Relaxed structures from a DFT study of these cases:
- a 2-atom Ti cluster on bare TiN(100)
- a single Ti adatom on bare TiN(100)
- a 3-atom Ti cluster on bare TiN(100)
- a 4-atom Ti cluster on bare TiN(100)
- a 5-atom Ti cluster on bare TiN(100)
- a 6-atom Ti cluster on bare TiN(100)

They can include metastable forms and reference structures, such as a clean host or a free molecule. Learned potentials proposed many of the starting structures, and made any amorphous part.

A slab (N52Ti53, net moment 1.8 μB), relaxed in r2SCAN+rVV10 with the first 52 atoms held:
105
Lattice="10.77 0 0 0 10.77 0 0 0 24.9" pbc="T T F"
N 0 0 2
Ti 2.071 0.414 2
N 4.142 0.828 2
Ti 6.214 1.243 2
N 8.285 1.657 2
Ti 10.356 2.071 2
N 1.657 2.485 2
Ti 3.728 2.9 2
N 5.799 3.314 2
Ti 7.87 3.728 2
N 9.942 4.142 2
Ti 1.243 4.556 2
N 3.314 4.971 2
Ti 5.385 5.385 2
N 7.456 5.799 2
Ti 9.527 6.214 2
N 0.828 6.628 2
Ti 2.9 7.042 2
N 4.971 7.456 2
Ti 7.042 7.87 2
N 9.113 8.285 2
Ti 0.414 8.699 2
N 2.485 9.113 2
Ti 4.556 9.527 2
N 6.628 9.942 2
Ti 8.699 10.356 2
Ti 0 0 4.112
N 2.071 0.414 4.112
Ti 4.142 0.828 4.112
N 6.214 1.243 4.112
Ti 8.285 1.657 4.112
N 10.356 2.071 4.112
Ti 1.657 2.485 4.112
N 3.728 2.9 4.112
Ti 5.799 3.314 4.112
N 7.87 3.728 4.112
Ti 9.942 4.142 4.112
N 1.243 4.556 4.112
Ti 3.314 4.971 4.112
N 5.385 5.385 4.112
Ti 7.456 5.799 4.112
N 9.527 6.214 4.112
Ti 0.828 6.628 4.112
N 2.9 7.042 4.112
Ti 4.971 7.456 4.112
N 7.042 7.87 4.112
Ti 9.113 8.285 4.112
N 0.414 8.699 4.112
Ti 2.485 9.113 4.112
N 4.556 9.527 4.112
Ti 6.628 9.942 4.112
N 8.699 10.356 4.112
Ti 6.21 1.242 6.221
N 8.285 1.658 6.238
Ti 10.367 2.064 6.232
Ti 3.721 2.888 6.232
N 5.799 3.314 6.239
Ti 7.87 3.729 6.22
N 9.941 4.142 6.239
Ti 1.243 4.553 6.221
N 3.315 4.971 6.238
Ti 5.386 5.385 6.221
N 7.456 5.799 6.235
Ti 9.526 6.214 6.22
N 0.827 6.628 6.238
Ti 2.899 7.045 6.221
N 4.971 7.457 6.239
Ti 7.042 7.869 6.22
N 9.114 8.284 6.239
Ti 0.422 8.71 6.232
Ti 4.545 9.535 6.232
N 6.627 9.941 6.238
Ti 8.702 10.357 6.221
N -0.001 0 6.256
Ti 2.071 0.414 6.336
N 4.143 0.829 6.256
N 1.657 2.486 6.256
N 2.486 9.113 6.256
Ti 8.277 1.667 8.233
Ti 5.801 3.327 8.233
Ti 9.928 4.144 8.233
Ti 3.324 4.979 8.233
Ti 7.456 5.799 8.232
Ti 0.818 6.62 8.233
Ti 4.984 7.454 8.233
Ti 9.111 8.272 8.233
Ti 6.636 9.931 8.233
Ti 4.205 0.839 8.297
Ti 1.647 2.548 8.297
Ti 2.496 9.05 8.297
Ti 10.707 10.76 8.297
N 2.071 0.414 8.373
N 6.219 1.246 8.399
N 10.329 2.088 8.368
N 3.745 2.926 8.367
N 7.869 3.732 8.389
N 1.24 4.562 8.399
N 5.389 5.386 8.389
N 9.523 6.212 8.389
N 2.903 7.037 8.399
N 7.043 7.866 8.389
N 0.398 8.672 8.368
N 4.583 9.511 8.367
N 8.694 10.353 8.399
Ti 2.071 0.415 10.275

A slab (N52Ti53, net moment 1.6 μB), relaxed in RPBE with the first 52 atoms held:
105
Lattice="10.77 0 0 0 10.77 0 0 0 24.9" pbc="T T F"
N 0 0 2
Ti 2.071 0.414 2
N 4.142 0.828 2
Ti 6.214 1.243 2
N 8.285 1.657 2
Ti 10.356 2.071 2
N 1.657 2.485 2
Ti 3.728 2.9 2
N 5.799 3.314 2
Ti 7.87 3.728 2
N 9.942 4.142 2
Ti 1.243 4.556 2
N 3.314 4.971 2
Ti 5.385 5.385 2
N 7.456 5.799 2
Ti 9.527 6.214 2
N 0.828 6.628 2
Ti 2.9 7.042 2
N 4.971 7.456 2
Ti 7.042 7.87 2
N 9.113 8.285 2
Ti 0.414 8.699 2
N 2.485 9.113 2
Ti 4.556 9.527 2
N 6.628 9.942 2
Ti 8.699 10.356 2
Ti 0 0 4.112
N 2.071 0.414 4.112
Ti 4.142 0.828 4.112
N 6.214 1.243 4.112
Ti 8.285 1.657 4.112
N 10.356 2.071 4.112
Ti 1.657 2.485 4.112
N 3.728 2.9 4.112
Ti 5.799 3.314 4.112
N 7.87 3.728 4.112
Ti 9.942 4.142 4.112
N 1.243 4.556 4.112
Ti 3.314 4.971 4.112
N 5.385 5.385 4.112
Ti 7.456 5.799 4.112
N 9.527 6.214 4.112
Ti 0.828 6.628 4.112
N 2.9 7.042 4.112
Ti 4.971 7.456 4.112
N 7.042 7.87 4.112
Ti 9.113 8.285 4.112
N 0.414 8.699 4.112
Ti 2.485 9.113 4.112
N 4.556 9.527 4.112
Ti 6.628 9.942 4.112
N 8.699 10.356 4.112
N 0 0 6.298
N 4.142 0.828 6.298
Ti 6.209 1.242 6.267
N 8.285 1.658 6.275
Ti 10.367 2.064 6.281
N 1.657 2.485 6.298
Ti 3.721 2.889 6.281
N 5.798 3.314 6.277
Ti 7.87 3.73 6.265
N 9.941 4.141 6.276
Ti 1.244 4.552 6.266
N 3.315 4.971 6.275
Ti 5.387 5.385 6.265
N 7.456 5.799 6.273
Ti 9.525 6.213 6.265
N 0.827 6.628 6.275
Ti 2.899 7.046 6.267
N 4.971 7.457 6.277
Ti 7.042 7.869 6.265
N 9.114 8.284 6.277
Ti 0.421 8.71 6.281
N 2.485 9.113 6.298
Ti 4.546 9.534 6.281
N 6.628 9.94 6.275
Ti 8.703 10.357 6.267
Ti 2.071 0.414 6.398
Ti 8.277 1.668 8.299
Ti 5.802 3.328 8.299
Ti 9.928 4.145 8.299
Ti 3.325 4.979 8.299
Ti 7.456 5.799 8.297
Ti 0.817 6.62 8.299
Ti 4.985 7.453 8.299
Ti 9.11 8.271 8.299
Ti 6.636 9.931 8.299
Ti 4.209 0.84 8.371
Ti 1.645 2.552 8.371
Ti 2.497 9.046 8.372
Ti 10.703 10.758 8.372
N 2.071 0.414 8.465
N 6.22 1.246 8.489
N 10.329 2.088 8.458
N 3.745 2.927 8.458
N 7.869 3.732 8.478
N 1.239 4.563 8.489
N 5.389 5.386 8.478
N 9.523 6.212 8.477
N 2.903 7.035 8.489
N 7.043 7.866 8.477
N 0.397 8.672 8.458
N 4.583 9.51 8.458
N 8.692 10.352 8.49
Ti 2.071 0.414 10.368

A slab (N52Ti53, net moment 1.7 μB), relaxed in PBEsol with the first 52 atoms held:
105
Lattice="10.77 0 0 0 10.77 0 0 0 24.9" pbc="T T F"
N 0 0 2
Ti 2.071 0.414 2
N 4.142 0.828 2
Ti 6.214 1.243 2
N 8.285 1.657 2
Ti 10.356 2.071 2
N 1.657 2.485 2
Ti 3.728 2.9 2
N 5.799 3.314 2
Ti 7.87 3.728 2
N 9.942 4.142 2
Ti 1.243 4.556 2
N 3.314 4.971 2
Ti 5.385 5.385 2
N 7.456 5.799 2
Ti 9.527 6.214 2
N 0.828 6.628 2
Ti 2.9 7.042 2
N 4.971 7.456 2
Ti 7.042 7.87 2
N 9.113 8.285 2
Ti 0.414 8.699 2
N 2.485 9.113 2
Ti 4.556 9.527 2
N 6.628 9.942 2
Ti 8.699 10.356 2
Ti 0 0 4.112
N 2.071 0.414 4.112
Ti 4.142 0.828 4.112
N 6.214 1.243 4.112
Ti 8.285 1.657 4.112
N 10.356 2.071 4.112
Ti 1.657 2.485 4.112
N 3.728 2.9 4.112
Ti 5.799 3.314 4.112
N 7.87 3.728 4.112
Ti 9.942 4.142 4.112
N 1.243 4.556 4.112
Ti 3.314 4.971 4.112
N 5.385 5.385 4.112
Ti 7.456 5.799 4.112
N 9.527 6.214 4.112
Ti 0.828 6.628 4.112
N 2.9 7.042 4.112
Ti 4.971 7.456 4.112
N 7.042 7.87 4.112
Ti 9.113 8.285 4.112
N 0.414 8.699 4.112
Ti 2.485 9.113 4.112
N 4.556 9.527 4.112
Ti 6.628 9.942 4.112
N 8.699 10.356 4.112
N 10.768 0 6.234
N 4.145 0.829 6.234
Ti 6.21 1.242 6.2
N 8.285 1.659 6.218
Ti 10.368 2.063 6.213
N 1.657 2.488 6.234
Ti 3.72 2.887 6.213
N 5.798 3.314 6.219
Ti 7.87 3.73 6.2
N 9.941 4.141 6.219
Ti 1.244 4.553 6.2
N 3.316 4.97 6.218
Ti 5.387 5.385 6.2
N 7.456 5.799 6.215
Ti 9.525 6.213 6.2
N 0.827 6.628 6.218
Ti 2.899 7.046 6.2
N 4.971 7.457 6.219
Ti 7.042 7.868 6.2
N 9.114 8.284 6.219
Ti 0.422 8.711 6.213
N 2.486 9.111 6.234
Ti 4.544 9.535 6.213
N 6.627 9.94 6.218
Ti 8.702 10.357 6.2
Ti 2.071 0.414 6.301
Ti 8.277 1.668 8.196
Ti 5.801 3.327 8.196
Ti 9.928 4.144 8.196
Ti 3.325 4.978 8.196
Ti 7.456 5.799 8.194
Ti 0.817 6.621 8.196
Ti 4.984 7.455 8.196
Ti 9.111 8.271 8.196
Ti 6.635 9.931 8.196
N 2.071 0.414 8.329
Ti 4.209 0.84 8.256
N 10.328 2.089 8.342
Ti 1.646 2.552 8.256
N 3.746 2.928 8.342
N 0.396 8.671 8.342
Ti 2.497 9.047 8.256
N 4.585 9.509 8.342
Ti 10.704 10.759 8.256
N 6.22 1.246 8.366
N 7.869 3.732 8.356
N 1.24 4.563 8.366
N 5.389 5.387 8.357
N 9.523 6.212 8.356
N 2.903 7.035 8.366
N 7.043 7.866 8.356
N 8.693 10.353 8.366
Ti 2.072 0.414 10.185

A slab (N52Ti54, net moment 2.2 μB), relaxed in r2SCAN+rVV10 with the first 52 atoms held:
106
Lattice="10.77 0 0 0 10.77 0 0 0 24.9" pbc="T T F"
N 0 0 2
Ti 2.071 0.414 2
N 4.142 0.828 2
Ti 6.214 1.243 2
N 8.285 1.657 2
Ti 10.356 2.071 2
N 1.657 2.485 2
Ti 3.728 2.9 2
N 5.799 3.314 2
Ti 7.87 3.728 2
N 9.942 4.142 2
Ti 1.243 4.556 2
N 3.314 4.971 2
Ti 5.385 5.385 2
N 7.456 5.799 2
Ti 9.527 6.214 2
N 0.828 6.628 2
Ti 2.9 7.042 2
N 4.971 7.456 2
Ti 7.042 7.87 2
N 9.113 8.285 2
Ti 0.414 8.699 2
N 2.485 9.113 2
Ti 4.556 9.527 2
N 6.628 9.942 2
Ti 8.699 10.356 2
Ti 0 0 4.112
N 2.071 0.414 4.112
Ti 4.142 0.828 4.112
N 6.214 1.243 4.112
Ti 8.285 1.657 4.112
N 10.356 2.071 4.112
Ti 1.657 2.485 4.112
N 3.728 2.9 4.112
Ti 5.799 3.314 4.112
N 7.87 3.728 4.112
Ti 9.942 4.142 4.112
N 1.243 4.556 4.112
Ti 3.314 4.971 4.112
N 5.385 5.385 4.112
Ti 7.456 5.799 4.112
N 9.527 6.214 4.112
Ti 0.828 6.628 4.112
N 2.9 7.042 4.112
Ti 4.971 7.456 4.112
N 7.042 7.87 4.112
Ti 9.113 8.285 4.112
N 0.414 8.699 4.112
Ti 2.485 9.113 4.112
N 4.556 9.527 4.112
Ti 6.628 9.942 4.112
N 8.699 10.356 4.112
N 4.146 0.832 6.243
Ti 6.205 1.232 6.22
N 8.287 1.659 6.237
Ti 10.372 2.065 6.221
Ti 3.718 2.888 6.22
N 5.801 3.318 6.235
Ti 7.877 3.732 6.212
N 9.943 4.139 6.233
Ti 1.24 4.546 6.217
N 3.314 4.971 6.237
Ti 5.387 5.395 6.217
N 7.455 5.802 6.234
Ti 9.52 6.21 6.212
N 0.827 6.624 6.235
Ti 2.91 7.054 6.22
Ti 7.026 7.877 6.221
N 9.111 8.283 6.237
Ti 0.422 8.71 6.22
N 2.482 9.109 6.243
Ti 8.699 10.356 6.223
N 0.003 0 6.258
Ti 2.083 0.407 6.33
N 1.659 2.48 6.26
N 4.968 7.461 6.26
Ti 4.545 9.535 6.33
N 6.625 9.942 6.258
Ti 8.28 1.68 8.23
Ti 5.82 3.351 8.227
Ti 9.928 4.141 8.229
Ti 3.314 4.971 8.231
Ti 7.47 5.8 8.229
Ti 0.807 6.591 8.227
Ti 9.118 8.262 8.23
Ti 10.697 -0.001 8.289
Ti 4.224 0.937 8.318
Ti 1.631 2.546 8.297
Ti 4.997 7.396 8.297
Ti 2.403 9.004 8.318
Ti 6.701 9.942 8.289
N 2.073 0.41 8.392
N 6.241 1.277 8.367
N 10.341 2.083 8.371
N 3.75 2.93 8.373
N 7.876 3.735 8.382
N 1.236 4.555 8.396
N 5.391 5.387 8.397
N 9.521 6.207 8.382
N 2.878 7.011 8.373
N 7.057 7.859 8.371
N 0.386 8.664 8.368
N 4.555 9.531 8.392
N 8.699 10.356 8.412
Ti 2.34 0.316 10.295
Ti 4.288 9.626 10.295

A slab (N52Ti54, net moment 1.9 μB), relaxed in RPBE with the first 52 atoms held:
106
Lattice="10.77 0 0 0 10.77 0 0 0 24.9" pbc="T T F"
N 0 0 2
Ti 2.071 0.414 2
N 4.142 0.828 2
Ti 6.214 1.243 2
N 8.285 1.657 2
Ti 10.356 2.071 2
N 1.657 2.485 2
Ti 3.728 2.9 2
N 5.799 3.314 2
Ti 7.87 3.728 2
N 9.942 4.142 2
Ti 1.243 4.556 2
N 3.314 4.971 2
Ti 5.385 5.385 2
N 7.456 5.799 2
Ti 9.527 6.214 2
N 0.828 6.628 2
Ti 2.9 7.042 2
N 4.971 7.456 2
Ti 7.042 7.87 2
N 9.113 8.285 2
Ti 0.414 8.699 2
N 2.485 9.113 2
Ti 4.556 9.527 2
N 6.628 9.942 2
Ti 8.699 10.356 2
Ti 0 0 4.112
N 2.071 0.414 4.112
Ti 4.142 0.828 4.112
N 6.214 1.243 4.112
Ti 8.285 1.657 4.112
N 10.356 2.071 4.112
Ti 1.657 2.485 4.112
N 3.728 2.9 4.112
Ti 5.799 3.314 4.112
N 7.87 3.728 4.112
Ti 9.942 4.142 4.112
N 1.243 4.556 4.112
Ti 3.314 4.971 4.112
N 5.385 5.385 4.112
Ti 7.456 5.799 4.112
N 9.527 6.214 4.112
Ti 0.828 6.628 4.112
N 2.9 7.042 4.112
Ti 4.971 7.456 4.112
N 7.042 7.87 4.112
Ti 9.113 8.285 4.112
N 0.414 8.699 4.112
Ti 2.485 9.113 4.112
N 4.556 9.527 4.112
Ti 6.628 9.942 4.112
N 8.699 10.356 4.112
N 0.003 0 6.301
N 4.145 0.832 6.286
Ti 6.207 1.234 6.268
N 8.286 1.658 6.275
Ti 10.367 2.065 6.267
N 1.658 2.481 6.3
Ti 3.721 2.888 6.266
N 5.8 3.317 6.272
Ti 7.876 3.731 6.256
N 9.942 4.14 6.271
Ti 1.24 4.548 6.261
N 3.314 4.971 6.273
Ti 5.388 5.394 6.261
N 7.456 5.802 6.271
Ti 9.522 6.21 6.256
N 0.827 6.625 6.272
Ti 2.906 7.054 6.266
N 4.969 7.461 6.3
Ti 7.03 7.876 6.267
N 9.112 8.284 6.275
Ti 0.421 8.708 6.268
N 2.482 9.11 6.286
N 6.625 9.942 6.3
Ti 8.699 10.356 6.268
Ti 2.082 0.406 6.392
Ti 4.546 9.536 6.392
Ti 8.281 1.679 8.298
Ti 5.819 3.346 8.295
Ti 9.929 4.142 8.295
Ti 3.314 4.971 8.296
Ti 7.469 5.8 8.295
Ti 0.809 6.596 8.295
Ti 9.117 8.262 8.298
Ti 10.698 0.001 8.357
Ti 4.215 0.934 8.393
Ti 1.632 2.55 8.354
Ti 4.995 7.392 8.354
Ti 2.413 9.008 8.393
Ti 6.7 9.94 8.357
N 2.074 0.411 8.485
N 6.238 1.274 8.467
N 10.342 2.084 8.467
N 3.744 2.931 8.466
N 7.876 3.735 8.471
N 1.236 4.557 8.486
N 5.392 5.385 8.486
N 9.522 6.207 8.471
N 2.884 7.011 8.466
N 7.056 7.858 8.467
N 0.39 8.667 8.467
N 4.553 9.53 8.485
N 8.699 10.356 8.505
Ti 2.304 0.265 10.41
Ti 4.324 9.677 10.41

A slab (N52Ti54, net moment 1.6 μB), relaxed in PBEsol with the first 52 atoms held:
106
Lattice="10.77 0 0 0 10.77 0 0 0 24.9" pbc="T T F"
N 0 0 2
Ti 2.071 0.414 2
N 4.142 0.828 2
Ti 6.214 1.243 2
N 8.285 1.657 2
Ti 10.356 2.071 2
N 1.657 2.485 2
Ti 3.728 2.9 2
N 5.799 3.314 2
Ti 7.87 3.728 2
N 9.942 4.142 2
Ti 1.243 4.556 2
N 3.314 4.971 2
Ti 5.385 5.385 2
N 7.456 5.799 2
Ti 9.527 6.214 2
N 0.828 6.628 2
Ti 2.9 7.042 2
N 4.971 7.456 2
Ti 7.042 7.87 2
N 9.113 8.285 2
Ti 0.414 8.699 2
N 2.485 9.113 2
Ti 4.556 9.527 2
N 6.628 9.942 2
Ti 8.699 10.356 2
Ti 0 0 4.112
N 2.071 0.414 4.112
Ti 4.142 0.828 4.112
N 6.214 1.243 4.112
Ti 8.285 1.657 4.112
N 10.356 2.071 4.112
Ti 1.657 2.485 4.112
N 3.728 2.9 4.112
Ti 5.799 3.314 4.112
N 7.87 3.728 4.112
Ti 9.942 4.142 4.112
N 1.243 4.556 4.112
Ti 3.314 4.971 4.112
N 5.385 5.385 4.112
Ti 7.456 5.799 4.112
N 9.527 6.214 4.112
Ti 0.828 6.628 4.112
N 2.9 7.042 4.112
Ti 4.971 7.456 4.112
N 7.042 7.87 4.112
Ti 9.113 8.285 4.112
N 0.414 8.699 4.112
Ti 2.485 9.113 4.112
N 4.556 9.527 4.112
Ti 6.628 9.942 4.112
N 8.699 10.356 4.112
N 0 0 6.237
N 4.148 0.835 6.218
Ti 6.208 1.233 6.202
N 8.286 1.659 6.217
Ti 10.367 2.066 6.203
N 1.657 2.483 6.236
Ti 3.721 2.889 6.201
N 5.801 3.317 6.215
Ti 7.876 3.732 6.193
N 9.942 4.14 6.214
Ti 1.24 4.548 6.196
N 3.314 4.971 6.215
Ti 5.388 5.394 6.197
N 7.456 5.801 6.214
Ti 9.522 6.21 6.193
N 0.827 6.624 6.215
Ti 2.906 7.053 6.201
N 4.97 7.458 6.236
Ti 7.031 7.876 6.203
N 9.111 8.283 6.217
Ti 0.42 8.708 6.203
N 2.48 9.106 6.219
N 6.628 9.942 6.237
Ti 8.699 10.356 6.201
Ti 2.084 0.406 6.295
Ti 4.544 9.536 6.294
Ti 10.698 0.002 8.242
Ti 8.28 1.679 8.195
Ti 1.632 2.549 8.238
Ti 5.817 3.345 8.193
Ti 9.929 4.14 8.193
Ti 3.314 4.971 8.194
Ti 7.469 5.801 8.193
Ti 0.81 6.596 8.193
Ti 4.996 7.392 8.238
Ti 9.118 8.263 8.195
Ti 6.7 9.939 8.242
Ti 4.217 0.938 8.268
N 3.744 2.931 8.349
N 2.884 7.011 8.349
Ti 2.411 9.004 8.268
N 2.078 0.41 8.354
N 6.237 1.275 8.35
N 10.343 2.083 8.351
N 7.875 3.735 8.351
N 1.237 4.555 8.363
N 5.391 5.387 8.363
N 9.522 6.207 8.351
N 7.055 7.858 8.351
N 0.39 8.667 8.35
N 4.55 9.532 8.354
N 8.699 10.356 8.377
Ti 2.323 0.248 10.235
Ti 4.305 9.694 10.235

A slab (N52Ti55, net moment 2.9 μB), relaxed in r2SCAN+rVV10 with the first 52 atoms held:
107
Lattice="10.77 0 0 0 10.77 0 0 0 24.9" pbc="T T F"
N 0 0 2
Ti 2.071 0.414 2
N 4.142 0.828 2
Ti 6.214 1.243 2
N 8.285 1.657 2
Ti 10.356 2.071 2
N 1.657 2.485 2
Ti 3.728 2.9 2
N 5.799 3.314 2
Ti 7.87 3.728 2
N 9.942 4.142 2
Ti 1.243 4.556 2
N 3.314 4.971 2
Ti 5.385 5.385 2
N 7.456 5.799 2
Ti 9.527 6.214 2
N 0.828 6.628 2
Ti 2.9 7.042 2
N 4.971 7.456 2
Ti 7.042 7.87 2
N 9.113 8.285 2
Ti 0.414 8.699 2
N 2.485 9.113 2
Ti 4.556 9.527 2
N 6.628 9.942 2
Ti 8.699 10.356 2
Ti 0 0 4.112
N 2.071 0.414 4.112
Ti 4.142 0.828 4.112
N 6.214 1.243 4.112
Ti 8.285 1.657 4.112
N 10.356 2.071 4.112
Ti 1.657 2.485 4.112
N 3.728 2.9 4.112
Ti 5.799 3.314 4.112
N 7.87 3.728 4.112
Ti 9.942 4.142 4.112
N 1.243 4.556 4.112
Ti 3.314 4.971 4.112
N 5.385 5.385 4.112
Ti 7.456 5.799 4.112
N 9.527 6.214 4.112
Ti 0.828 6.628 4.112
N 2.9 7.042 4.112
Ti 4.971 7.456 4.112
N 7.042 7.87 4.112
Ti 9.113 8.285 4.112
N 0.414 8.699 4.112
Ti 2.485 9.113 4.112
N 4.556 9.527 4.112
Ti 6.628 9.942 4.112
N 8.699 10.356 4.112
N 4.142 0.831 6.213
Ti 10.362 2.07 6.22
Ti 3.728 2.895 6.207
Ti 7.866 3.72 6.218
N 9.939 4.14 6.233
Ti 1.238 4.553 6.211
N 3.312 4.974 6.235
Ti 5.389 5.388 6.213
N 7.457 5.798 6.235
Ti 9.524 6.208 6.211
N 0.828 6.626 6.232
Ti 2.907 7.058 6.217
Ti 7.029 7.878 6.219
N 9.115 8.282 6.235
Ti 0.425 8.702 6.216
Ti 8.692 10.359 6.219
Ti 2.085 0.406 6.325
Ti 6.204 1.23 6.326
N 8.285 1.656 6.255
N 1.655 2.484 6.254
N 5.801 3.314 6.254
N 4.971 7.456 6.252
N 2.484 9.111 6.256
Ti 4.557 9.53 6.312
N 6.631 9.938 6.256
N 0.001 10.769 6.255
Ti 9.929 4.15 8.23
Ti 3.301 4.969 8.228
Ti 7.478 5.8 8.231
Ti 0.815 6.6 8.228
Ti 9.136 8.258 8.228
Ti 4.123 0.929 8.275
Ti 8.335 1.684 8.262
Ti 1.622 2.552 8.286
N 3.716 2.95 8.331
Ti 5.804 3.39 8.286
Ti 4.985 7.379 8.281
Ti 2.417 9.03 8.336
N 4.562 9.502 8.34
Ti 6.723 9.886 8.336
Ti 10.719 10.756 8.262
N 2.07 0.418 8.426
N 6.215 1.245 8.427
N 10.341 2.079 8.386
N 7.884 3.74 8.377
N 1.235 4.562 8.391
N 5.388 5.385 8.406
N 9.527 6.205 8.382
N 2.882 7.021 8.372
N 7.067 7.851 8.374
N 0.4 8.671 8.378
N 8.722 10.34 8.388
Ti 4.53 9.641 10.273
Ti 2.501 0.399 10.352
Ti 5.818 1.062 10.351

A slab (N52Ti55, net moment 0.6 μB), relaxed in r2SCAN+rVV10 with the first 52 atoms held:
107
Lattice="10.77 0 0 0 10.77 0 0 0 24.9" pbc="T T F"
N 0 0 2
Ti 2.071 0.414 2
N 4.142 0.828 2
Ti 6.214 1.243 2
N 8.285 1.657 2
Ti 10.356 2.071 2
N 1.657 2.485 2
Ti 3.728 2.9 2
N 5.799 3.314 2
Ti 7.87 3.728 2
N 9.942 4.142 2
Ti 1.243 4.556 2
N 3.314 4.971 2
Ti 5.385 5.385 2
N 7.456 5.799 2
Ti 9.527 6.214 2
N 0.828 6.628 2
Ti 2.9 7.042 2
N 4.971 7.456 2
Ti 7.042 7.87 2
N 9.113 8.285 2
Ti 0.414 8.699 2
N 2.485 9.113 2
Ti 4.556 9.527 2
N 6.628 9.942 2
Ti 8.699 10.356 2
Ti 0 0 4.112
N 2.071 0.414 4.112
Ti 4.142 0.828 4.112
N 6.214 1.243 4.112
Ti 8.285 1.657 4.112
N 10.356 2.071 4.112
Ti 1.657 2.485 4.112
N 3.728 2.9 4.112
Ti 5.799 3.314 4.112
N 7.87 3.728 4.112
Ti 9.942 4.142 4.112
N 1.243 4.556 4.112
Ti 3.314 4.971 4.112
N 5.385 5.385 4.112
Ti 7.456 5.799 4.112
N 9.527 6.214 4.112
Ti 0.828 6.628 4.112
N 2.9 7.042 4.112
Ti 4.971 7.456 4.112
N 7.042 7.87 4.112
Ti 9.113 8.285 4.112
N 0.414 8.699 4.112
Ti 2.485 9.113 4.112
N 4.556 9.527 4.112
Ti 6.628 9.942 4.112
N 8.699 10.356 4.112
Ti 2.074 0.418 6.212
N 4.145 0.83 6.233
Ti 6.218 1.252 6.218
Ti 10.356 2.074 6.208
Ti 3.723 2.901 6.221
N 9.942 4.142 6.207
Ti 5.393 5.38 6.22
Ti 2.888 7.037 6.217
N 4.969 7.458 6.235
Ti 7.054 7.862 6.219
Ti 0.406 8.681 6.22
N 2.486 9.114 6.234
Ti 4.56 9.533 6.212
N 6.627 9.943 6.234
Ti 8.695 10.353 6.216
N 0.002 10.766 6.237
N 8.284 1.657 6.251
N 1.658 2.486 6.251
N 5.8 3.315 6.257
Ti 7.882 3.74 6.326
Ti 1.23 4.561 6.322
N 3.314 4.97 6.257
N 7.453 5.802 6.257
Ti 9.528 6.213 6.301
N 0.831 6.629 6.254
N 9.112 8.284 6.252
Ti 0.013 0.001 8.231
Ti 4.157 0.82 8.23
Ti 4.949 7.481 8.228
Ti 2.499 9.138 8.229
Ti 6.603 9.941 8.232
Ti 8.281 1.58 8.28
N 10.369 2.024 8.343
Ti 1.692 2.415 8.28
Ti 5.754 3.289 8.264
Ti 9.959 4.057 8.263
Ti 3.363 4.981 8.263
Ti 7.365 5.849 8.336
N 9.524 6.242 8.332
Ti 0.899 6.704 8.331
Ti 9.089 8.368 8.286
N 2.079 0.406 8.39
N 6.201 1.231 8.379
N 3.743 2.89 8.388
N 7.875 3.723 8.442
N 1.244 4.547 8.439
N 5.364 5.398 8.39
N 2.914 7.066 8.378
N 7.015 7.889 8.369
N 0.432 8.717 8.376
N 4.556 9.534 8.382
N 8.694 10.357 8.407
Ti 9.571 6.138 10.252
Ti 8.331 3.887 10.369
Ti 0.754 4.528 10.366

A slab (N52Ti55, net moment 1.9 μB), relaxed in RPBE with the first 52 atoms held:
107
Lattice="10.77 0 0 0 10.77 0 0 0 24.9" pbc="T T F"
N 0 0 2
Ti 2.071 0.414 2
N 4.142 0.828 2
Ti 6.214 1.243 2
N 8.285 1.657 2
Ti 10.356 2.071 2
N 1.657 2.485 2
Ti 3.728 2.9 2
N 5.799 3.314 2
Ti 7.87 3.728 2
N 9.942 4.142 2
Ti 1.243 4.556 2
N 3.314 4.971 2
Ti 5.385 5.385 2
N 7.456 5.799 2
Ti 9.527 6.214 2
N 0.828 6.628 2
Ti 2.9 7.042 2
N 4.971 7.456 2
Ti 7.042 7.87 2
N 9.113 8.285 2
Ti 0.414 8.699 2
N 2.485 9.113 2
Ti 4.556 9.527 2
N 6.628 9.942 2
Ti 8.699 10.356 2
Ti 0 0 4.112
N 2.071 0.414 4.112
Ti 4.142 0.828 4.112
N 6.214 1.243 4.112
Ti 8.285 1.657 4.112
N 10.356 2.071 4.112
Ti 1.657 2.485 4.112
N 3.728 2.9 4.112
Ti 5.799 3.314 4.112
N 7.87 3.728 4.112
Ti 9.942 4.142 4.112
N 1.243 4.556 4.112
Ti 3.314 4.971 4.112
N 5.385 5.385 4.112
Ti 7.456 5.799 4.112
N 9.527 6.214 4.112
Ti 0.828 6.628 4.112
N 2.9 7.042 4.112
Ti 4.971 7.456 4.112
N 7.042 7.87 4.112
Ti 9.113 8.285 4.112
N 0.414 8.699 4.112
Ti 2.485 9.113 4.112
N 4.556 9.527 4.112
Ti 6.628 9.942 4.112
N 8.699 10.356 4.112
N 4.143 0.827 6.248
N 0.001 0 6.298
N 8.284 1.656 6.298
Ti 10.361 2.07 6.269
N 1.656 2.485 6.291
Ti 3.728 2.897 6.252
N 5.801 3.314 6.291
Ti 7.867 3.72 6.265
N 9.939 4.14 6.271
Ti 1.238 4.555 6.254
N 3.311 4.975 6.269
Ti 5.389 5.387 6.26
N 7.458 5.798 6.272
Ti 9.524 6.208 6.256
N 0.827 6.628 6.271
Ti 2.901 7.059 6.261
N 4.971 7.455 6.289
Ti 7.035 7.879 6.265
N 9.116 8.284 6.273
Ti 0.424 8.703 6.265
N 2.482 9.113 6.301
N 6.632 9.939 6.301
Ti 8.693 10.36 6.267
Ti 2.084 0.409 6.386
Ti 6.204 1.231 6.385
Ti 4.557 9.527 6.355
Ti 4.128 0.905 8.313
Ti 8.331 1.684 8.333
Ti 1.63 2.554 8.344
Ti 5.796 3.386 8.345
Ti 9.93 4.151 8.297
Ti 3.3 4.969 8.292
Ti 7.479 5.798 8.297
Ti 0.816 6.606 8.295
Ti 4.987 7.37 8.331
Ti 9.132 8.26 8.296
Ti 10.723 10.76 8.332
N 3.715 2.949 8.43
Ti 2.424 9.041 8.412
N 4.563 9.5 8.42
Ti 6.713 9.893 8.411
N 2.074 0.428 8.542
N 6.207 1.252 8.543
N 10.344 2.08 8.485
N 7.881 3.738 8.474
N 1.235 4.565 8.479
N 5.387 5.384 8.497
N 9.527 6.207 8.471
N 2.885 7.022 8.464
N 7.064 7.85 8.468
N 0.401 8.677 8.474
N 8.72 10.344 8.485
Ti 4.534 9.631 10.37
Ti 2.587 0.46 10.484
Ti 5.721 1.081 10.485
